Relaxed crystal structures

Ti2NbPd (P4/mmm), relaxed in r2SCAN+rVV10:
{"group": "P4/mmm", "cell": {"a": 3.18, "c": 6.42}, "sites": [["Ti", "2g", 0, 0, 0.2517], ["Nb", "1c", 0.5, 0.5, 0], ["Pd", "1d", 0.5, 0.5, 0.5]]}

Ti2NbPd (Fm-3m), relaxed in r2SCAN+rVV10:
{"group": "Fm-3m", "cell": {"a": 6.328}, "sites": [["Ti", "8c", 0.25, 0.25, 0.25], ["Nb", "4a", 0, 0, 0], ["Pd", "4b", 0.5, 0.5, 0.5]]}

Nb5Mo (P4/mmm), relaxed in r2SCAN+rVV10:
{"group": "P4/mmm", "cell": {"a": 3.252, "c": 9.87}, "sites": [["Nb", "1a", 0, 0, 0], ["Nb", "2g", 0, 0, 0.3408], ["Nb", "2h", 0.5, 0.5, 0.167], ["Mo", "1d", 0.5, 0.5, 0.5]]}

Nb6Mo3Ru (P21/m), relaxed in r2SCAN+rVV10:
{"group": "P2_1/m", "cell": {"a": 7.878, "b": 4.546, "c": 9.64, "beta": 105.91}, "sites": [["Nb", "2e", 0.0461, 0.25, 0.3985], ["Nb", "2e", 0.2521, 0.25, 0.9972], ["Nb", "2e", 0.3506, 0.25, 0.2971], ["Nb", "2e", 0.447, 0.25, 0.6025], ["Nb", "2e", 0.6511, 0.25, 0.1966], ["Nb", "2e", 0.854, 0.25, 0.8046], ["Mo", "2e", 0.1519, 0.25, 0.7011], ["Mo", "2e", 0.7484, 0.25, 0.5006], ["Mo", "2e", 0.949, 0.25, 0.1], ["Ru", "2e", 0.5495, 0.25, 0.9021]]}

NbZn2Ga (P4/mmm), relaxed in r2SCAN+rVV10:
{"group": "P4/mmm", "cell": {"a": 3.862, "c": 3.972}, "sites": [["Nb", "1a", 0, 0, 0], ["Zn", "2e", 0, 0.5, 0.5], ["Ga", "1c", 0.5, 0.5, 0]]}

Nb4GaC3 (P63/mmc), relaxed in r2SCAN+rVV10:
{"group": "P6_3/mmc", "cell": {"a": 3.148, "c": 23.877}, "sites": [["Nb", "4e", 0, 0, 0.1588], ["Nb", "4f", "1/3", "2/3", 0.056], ["Ga", "2c", "1/3", "2/3", 0.25], ["C", "2a", 0, 0, 0], ["C", "4f", "1/3", "2/3", 0.6097]]}
